Relaxed crystal structures

CaYHg2 (Fm-3m), relaxed in r2SCAN:
{"group": "Fm-3m", "cell": {"a": 7.429}, "sites": [["Ca", "4a", 0, 0, 0], ["Y", "4b", 0.5, 0.5, 0.5], ["Hg", "8c", 0.25, 0.25, 0.25]]}

LuYAu2 (Fm-3m), relaxed in r2SCAN:
{"group": "Fm-3m", "cell": {"a": 7.091}, "sites": [["Lu", "4a", 0, 0, 0], ["Y", "4b", 0.5, 0.5, 0.5], ["Au", "8c", 0.25, 0.25, 0.25]]}

SrYHg2 (Fm-3m), relaxed in r2SCAN:
{"group": "Fm-3m", "cell": {"a": 7.637}, "sites": [["Sr", "4a", 0, 0, 0], ["Y", "4b", 0.5, 0.5, 0.5], ["Hg", "8c", 0.25, 0.25, 0.25]]}

YPd2Cd (Fm-3m), relaxed in PBEsol:
{"group": "Fm-3m", "cell": {"a": 6.668}, "sites": [["Cd", "4a", 0, 0, 0], ["Y", "4b", 0.5, 0.5, 0.5], ["Pd", "8c", 0.25, 0.25, 0.25]]}

LuYAg2 (Fm-3m), relaxed in r2SCAN:
{"group": "Fm-3m", "cell": {"a": 7.164}, "sites": [["Lu", "4a", 0, 0, 0], ["Y", "4b", 0.5, 0.5, 0.5], ["Ag", "8c", 0.25, 0.25, 0.25]]}

LuYIr2 (Fm-3m), relaxed in PBEsol:
{"group": "Fm-3m", "cell": {"a": 6.698}, "sites": [["Lu", "4a", 0, 0, 0], ["Y", "4b", 0.5, 0.5, 0.5], ["Ir", "8c", 0.25, 0.25, 0.25]]}

LuYTl2 (Fm-3m), relaxed in r2SCAN:
{"group": "Fm-3m", "cell": {"a": 7.492}, "sites": [["Lu", "4a", 0, 0, 0], ["Y", "4b", 0.5, 0.5, 0.5], ["Tl", "8c", 0.25, 0.25, 0.25]]}

LuYRh2 (Fm-3m), relaxed in PBEsol:
{"group": "Fm-3m", "cell": {"a": 6.692}, "sites": [["Lu", "4a", 0, 0, 0], ["Y", "4b", 0.5, 0.5, 0.5], ["Rh", "8c", 0.25, 0.25, 0.25]]}

Y2RhIr (Fm-3m), relaxed in PBEsol:
{"group": "Fm-3m", "cell": {"a": 6.766}, "sites": [["Rh", "4a", 0, 0, 0], ["Ir", "4b", 0.5, 0.5, 0.5], ["Y", "8c", 0.25, 0.25, 0.25]]}

LuYRh2 (Fm-3m), relaxed in r2SCAN:
{"group": "Fm-3m", "cell": {"a": 6.75}, "sites": [["Lu", "4a", 0, 0, 0], ["Y", "4b", 0.5, 0.5, 0.5], ["Rh", "8c", 0.25, 0.25, 0.25]]}

LuYRh2 (P4/mmm), relaxed in r2SCAN:
{"group": "P4/mmm", "cell": {"a": 3.358, "c": 13.635}, "sites": [["Rh", "1a", 0, 0, 0], ["Rh", "1b", 0, 0, 0.5], ["Rh", "2g", 0, 0, 0.2571], ["Y", "2h", 0.5, 0.5, 0.1275], ["Lu", "2h", 0.5, 0.5, 0.3776]]}

LuYRh2 (Amm2), relaxed in r2SCAN:
{"group": "Amm2", "cell": {"a": 4.193, "b": 3.713, "c": 10.441}, "sites": [["Y", "2a", 0, 0, 0.138], ["Rh", "2a", 0, 0, 0.4078], ["Lu", "2b", 0.5, 0, 0.854], ["Rh", "2b", 0.5, 0, 0.5782]]}
